Relaxed structures: amorphous Fe45Co30Zr15B10

A learned potential made each cell by melting and quenching, and DFT then relaxed it at 0 K.

A cell of the glass, with its volume free (10 B, 30 Co, 45 Fe and 15 Zr atoms), relaxed in r2SCAN:
100
Lattice="10.8029 0 0 0 10.8029 0 0 0 10.8029" pbc="T T T"
Co 7.925 1.866 0.248
Fe 10 0.59 0.284
Fe 4.146 5.139 0.301
Fe 0.546 7.7 0.443
Fe 7.578 10.307 0.413
Fe 5.827 3.053 0.618
Fe 7.428 8.045 0.823
Fe 3.427 10.68 0.776
B 2.54 8.509 1.056
B 4.264 1.709 1.226
Co 8.055 4.377 1.205
Zr 1.372 2.132 1.277
Co 1.268 10.049 1.268
B 7.199 6.166 1.422
Fe 9.637 9.178 1.437
Zr 4.943 7.529 1.518
Fe 10.455 4.702 1.688
Co 3.534 3.515 1.834
Fe 2.291 6.664 1.877
Fe 9.592 2.444 2.022
Fe 5.809 4.802 2.247
Fe 9.13 6.761 2.194
Zr 5.721 0.005 2.478
B 3.85 5.436 2.473
Fe 8.453 0.438 2.571
Co 7.287 2.549 2.578
Co 0.359 7.977 2.847
Fe 1.873 4.66 2.887
Fe 3.23 0.781 2.994
Fe 7.544 8.959 3.043
Co 5.037 2.471 3.145
Zr 0.315 0.294 3.471
Fe 7.164 6.503 3.527
Zr 2.73 8.947 3.494
Fe 8.708 4.26 3.597
Co 0.178 3.284 3.752
B 1.625 6.638 3.844
Fe 10.569 5.829 3.931
Fe 2.44 2.61 4.127
Co 3.568 6.55 4.176
Co 5.425 8.466 4.162
Co 6.53 4.137 4.343
Co 4.103 4.315 4.372
Fe 9.221 7.955 4.4
B 4.361 10.293 4.563
Fe 6.97 1.733 4.726
Co 8.835 10.345 4.74
Fe 9.407 1.968 4.877
Co 4.636 1.389 5.178
Co 0.268 9.11 5.181
Co 5.543 6.176 5.294
Fe 2.492 0.275 5.389
Fe 1.586 4.8 5.358
Co 10.007 4.23 5.822
Co 8.018 5.508 5.761
Fe 1.692 7.384 5.769
Fe 7.296 7.708 5.892
Zr 6.534 10.19 5.868
Fe 0.955 2.388 6.018
Fe 10.228 6.67 6.163
Co 10.787 0.321 6.313
Co 7.849 3.169 6.326
Co 3.425 3.048 6.367
Co 5.597 3.967 6.383
Zr 4.162 8.447 6.454
Fe 8.523 0.882 6.99
Fe 9.213 9.198 7.012
Co 1.739 9.487 7.016
Fe 5.9 1.636 7.286
Zr 3.022 5.817 7.463
Fe 6.116 6.085 7.555
Fe 9.921 2.671 7.652
Fe 8.676 6.96 7.812
Co 1.855 3.546 8.023
Fe 10.705 4.951 8.002
Zr 2.929 1.074 8.056
Fe 8.076 4.661 8.198
Co 5.061 10.326 8.223
Zr 0.477 7.703 8.517
Fe 10.683 10.744 8.646
Co 7.523 2.467 8.75
Zr 6.843 8.42 8.844
Zr 5.02 3.817 8.886
Co 7.635 0.091 8.97
Fe 4.675 6.969 9.249
B 9.28 1.442 9.268
Co 0.664 2.146 9.43
Zr 2.866 9.243 9.473
Co 9.272 8.975 9.759
Fe 5.374 1.075 10.071
B 7.452 3.926 10.131
B 1.322 0.292 10.257
Fe 3.287 2.534 10.324
Fe 9.68 3.37 10.309
Zr 9.139 6.204 10.33
Zr 1.47 4.787 10.395
Fe 6.403 5.734 10.366
Fe 2.686 6.943 10.409
B 0.285 9.597 10.396
Co 5.343 9.593 10.623

A cell of the glass, with its volume free (10 B, 30 Co, 45 Fe and 15 Zr atoms), relaxed in r2SCAN:
100
Lattice="10.8143 0 0 0 10.8143 0 0 0 10.8143" pbc="T T T"
Co 8.679 1.037 0.029
Fe 2.289 8.774 0.02
Fe 7.677 3.114 0.156
B 0.16 8.707 0.213
Fe 6.745 5.507 0.303
Fe 4.446 9.822 0.332
Co 9.253 5.385 0.36
Fe 2.188 0.414 0.458
Co 0.704 4.189 0.528
Co 6.746 10.083 0.752
Fe 0.806 6.587 0.905
Fe 10.788 10.569 0.864
Co 9.644 2.986 1.246
Fe 4.416 1.124 1.415
Fe 5.616 3.419 1.433
Co 4.253 5.267 1.365
B 8.804 10.427 1.525
Fe 6.541 7.782 1.648
Fe 9.407 7.816 1.559
B 7.982 6.194 1.799
B 9.614 1.122 1.96
Co 0.97 8.684 2.045
Co 2.096 4.933 2.25
Zr 1.045 2.244 2.329
Zr 3.641 7.586 2.274
Fe 7.775 4.174 2.42
Zr 7.253 1.282 2.452
Fe 5.341 9.906 2.635
Fe 3.688 2.899 2.93
B 1.277 6.865 2.894
Co 7.928 9.199 2.883
Zr 2.607 10.534 2.866
Zr 10.218 5.147 3.036
Fe 5.989 5.761 3.111
Fe 9.413 2.613 3.656
Co 8.068 6.828 3.691
Fe 10.266 7.725 3.798
Zr 10.125 10.427 3.782
Fe 3.713 5.038 3.936
Fe 4.972 1.105 4.054
Fe 6.013 3.312 4.095
Co 5.937 8.204 4.054
Fe 1.837 8.41 4.236
Co 1.788 3.672 4.631
Fe 6.747 10.314 4.705
Fe 1.382 6.089 4.762
Fe 2.699 1.417 4.866
Fe 4.046 9.695 4.869
Fe 7.777 4.541 5.043
Co 4.117 7.111 5.03
Co 0.337 1.585 5.239
Fe 8.387 8.724 5.417
Co 10.369 3.764 5.566
Fe 4.122 2.994 5.72
Fe 5.289 5.07 5.672
Co 6.684 6.902 5.697
Zr 8.265 1.678 5.766
Fe 1.616 10.336 5.805
Fe 0.218 8.404 6.016
Zr 9.421 6.264 6.146
Fe 5.676 0.772 6.449
Fe 2.757 5.173 6.382
Fe 2.597 8.061 6.624
Fe 5.448 8.901 6.642
Co 10.146 10.65 6.57
Co 6.329 3.156 6.796
B 1.126 6.42 6.776
Co 3.566 10.652 7.105
Fe 7.744 10.249 7.298
Co 4.449 6.804 7.443
Co 10.265 2.263 7.519
Zr 1.988 2.409 7.523
Co 8.569 3.895 7.509
Co 0.208 4.781 7.742
Co 7.273 7.997 7.794
Co 9.527 8.605 7.815
Fe 4.217 4.19 7.936
Zr 6.627 5.537 7.907
B 0.225 7.228 7.892
Co 4.765 1.918 8.246
Fe 7.487 1.698 8.598
Fe 3.651 8.929 8.677
Zr 0.987 9.747 8.687
Fe 9.598 0.459 8.785
Fe 9.013 6.196 8.841
Fe 5.766 10.426 8.792
Zr 2.283 6.241 9.145
Fe 3.391 0.483 9.394
B 1.044 3.866 9.369
Fe 6.019 3.503 9.45
Co 9.732 3.396 9.595
B 8.034 4.553 9.598
B 0.049 5.282 9.799
Co 10.68 7.332 9.793
Co 4.648 5.302 9.917
Zr 5.444 7.698 9.981
Fe 0.559 1.804 10.139
Zr 8.558 9.095 10.095
Co 5.962 1.308 10.504
Zr 3.165 3.129 10.607

A cell of the glass, with its volume free (10 B, 30 Co, 45 Fe and 15 Zr atoms), relaxed in r2SCAN:
100
Lattice="10.7801 0 0 0 10.7801 0 0 0 10.7801" pbc="T T T"
Zr 0.454 9.457 0.036
Fe 1.8 1.198 0.137
Zr 0.649 5.874 0.074
Fe 4.851 7.027 0.107
Co 8.869 5.559 0.244
Co 6.572 5.429 0.37
Fe 2.667 7.814 0.455
B 8.752 9.096 0.469
Co 4.956 9.488 0.625
Zr 7.057 0.163 0.71
Zr 9.797 1.438 0.749
Co 4.504 4.426 0.771
Co 2.275 3.629 0.974
Co 10.66 3.718 0.978
Fe 8.192 3.576 1.239
Co 9.455 7.466 1.331
Zr 4.207 1.599 1.476
Fe 2.921 5.848 1.841
Fe 2.672 10.088 1.804
B 0.702 0.138 1.917
Zr 6.893 8.098 2.15
Fe 9.589 9.758 2.242
Fe 6.078 3.633 2.428
Fe 4.027 8.014 2.378
Fe 1.416 1.952 2.52
Co 7.579 5.685 2.569
Fe 5.209 5.948 2.556
Co 7.778 1.731 2.703
Fe 9.83 5.441 2.766
Zr 1.093 7.707 2.842
Fe 1.147 4.428 2.918
Fe 5.086 10.176 2.913
Co 9.893 3.072 3.201
Co 10.013 0.858 3.48
Fe 9.193 7.79 3.606
Zr 3.69 3.809 3.717
Co 1.189 10.455 3.84
Fe 3.245 0.927 3.945
Fe 5.753 1.636 3.967
Fe 7.833 3.874 4.057
B 10.174 9.461 4.232
Fe 3.067 9.161 4.274
Zr 7.677 10.258 4.343
Fe 3.38 6.66 4.547
Fe 5.339 8.189 4.535
Fe 6.035 5.644 4.824
B 7.346 7.788 4.795
B 10.398 6.561 4.868
Fe 1.345 5.453 4.98
Co 8.434 6.041 4.963
Co 8.549 1.953 5.166
Zr 1.155 2.463 5.325
Fe 10.037 4.373 5.277
Fe 4.866 10.498 5.279
Fe 0.872 8.281 5.352
Co 5.905 3.33 5.497
Co 10.362 0.041 5.663
Fe 9.128 8.41 5.874
Fe 4.012 1.965 6.087
Co 4.004 4.57 6.148
Fe 2.24 10.676 6.124
Co 6.63 1.092 6.474
Co 4.774 6.779 6.579
Fe 6.431 9.159 6.555
Fe 3.522 8.667 6.663
Co 7.136 6.849 6.767
Zr 7.896 4.137 7.016
Co 9.7 2.245 7.122
Fe 9.868 6.476 7.149
Fe 8.617 0.043 7.191
B 0.575 0.89 7.164
Zr 2.11 6.202 7.303
Co 4.533 0.059 7.52
Co 0.188 4.321 7.549
Co 2.735 3.476 7.737
Zr 0.323 9.253 7.725
B 0.875 2.475 7.816
Fe 5.766 2.513 8.124
Fe 8.199 8.479 8.075
B 3.895 1.833 8.218
Fe 2.151 0.998 8.459
Zr 5.207 5.163 8.646
Co 5.558 8.099 8.565
Fe 6.564 10.408 8.723
Fe 7.867 6.128 8.953
B 3.65 7.158 8.993
Fe 10.483 1.067 9.052
Fe 7.963 1.892 9.062
Co 1.566 7.629 9.217
Zr 3.361 9.619 9.442
Fe 9.585 3.777 9.47
B 7.465 4.129 9.56
Co 8.885 10.181 9.568
Co 1.149 3.199 9.676
Fe 9.685 7.57 9.651
Co 4.947 0.984 9.83
Co 3.621 2.958 9.893
Fe 2.959 5.329 9.887
Fe 7.193 8.148 10.247
Fe 6.161 2.942 10.634

A cell of the glass, with its volume free (10 B, 30 Co, 45 Fe and 15 Zr atoms), relaxed in r2SCAN:
100
Lattice="10.7736 0 0 0 10.7736 0 0 0 10.7736" pbc="T T T"
Co 0.27 4.318 0.199
Co 2.358 6.008 0.182
Zr 5.988 7.186 0.425
Fe 6.383 4.383 0.476
Fe 3.13 10.666 0.73
Fe 7.753 9.253 0.82
Fe 5.64 10.164 0.818
Fe 8.709 5.167 0.883
Zr 9.352 0.448 1.146
Co 1.045 1.892 1.054
Fe 4.144 4.655 1.254
Co 10.328 8.877 1.283
Co 0.207 6.559 1.438
Co 7.137 1.665 1.473
Fe 2.078 8.51 1.505
B 4.187 8.776 1.601
Co 9.628 2.901 1.66
B 7.638 3.554 1.949
B 5.361 1.132 2.142
B 10.46 4.693 2.116
Fe 1.878 4.757 2.29
Co 3.918 6.796 2.338
Co 5.634 3.167 2.551
Co 6.346 5.627 2.612
B 1.856 6.842 2.647
Co 1.296 10.556 2.623
Zr 8.467 7.504 2.745
Zr 3.102 2.304 2.759
Co 5.78 8.405 2.828
Co 4.197 10.487 2.817
B 10.753 1.368 2.85
Fe 7.033 10.395 3.024
Fe 8.693 4.683 3.248
Fe 0.597 8.296 3.465
Fe 0.397 3.217 3.56
Fe 9.713 10.029 3.632
Fe 3.152 8.659 3.748
Co 4.215 4.717 3.758
Zr 8.543 1.929 3.936
Fe 5.694 1.382 4.171
Zr 0.041 5.769 4.281
Fe 6.545 4.135 4.532
Fe 2.702 6.476 4.515
Fe 2.759 0.352 4.655
Fe 5.209 9.768 4.842
Fe 0.435 0.984 4.894
Co 7.62 8.734 4.896
B 1.926 2.375 4.965
Zr 5.494 6.938 5.032
Co 2.191 4.321 5.052
Co 8.037 6.297 5.149
Fe 9.896 7.988 5.394
Fe 8.78 4.046 5.549
Co 7.496 0.122 5.583
Fe 1.277 9.357 5.646
Zr 4.321 3.012 5.966
Co 9.766 10.203 6.008
B 5.626 0.728 6.072
Co 0.199 3.485 6.084
Fe 3.338 8.219 6.238
Fe 7.091 2.364 6.354
Fe 1.291 6.739 6.508
Co 3.703 5.68 6.642
Fe 9.566 1.726 6.753
Fe 1.672 1.838 6.936
Fe 6.665 4.864 6.899
Co 6.037 9.465 7.024
Zr 3.547 10.749 7.121
Zr 9.497 5.957 7.316
Fe 8.389 8.558 7.295
Fe 0.514 10.742 7.785
Co 8.268 0.063 7.883
Fe 8.733 3.655 7.946
Co 0.127 8.302 7.879
Fe 5.978 0.969 8.043
Co 6.698 7.033 7.963
Zr 1.796 4.265 8.1
Fe 4.615 8.117 8.334
B 7.955 1.934 8.434
Co 3.911 2.508 8.396
Fe 2.467 7.01 8.577
Fe 6.367 3.238 8.719
Co 2.279 9.441 8.906
Zr 4.579 5.178 9.158
Fe 7.462 5.293 9.298
Fe 6.857 9.219 9.287
Fe 2.335 1.156 9.438
Zr 10.451 2.073 9.397
Fe 0.443 6.022 9.385
Fe 9.612 9.832 9.454
Co 4.665 10.351 9.469
B 9.512 4.691 9.632
Fe 7.37 0.678 10.024
Zr 9.004 7.363 10.122
Fe 0.887 8.125 10.22
Fe 8.203 3.026 10.441
Co 3.586 8.125 10.495
Zr 4.87 2.112 10.716
Co 2.454 3.396 10.69
Fe 0.881 10.505 10.75
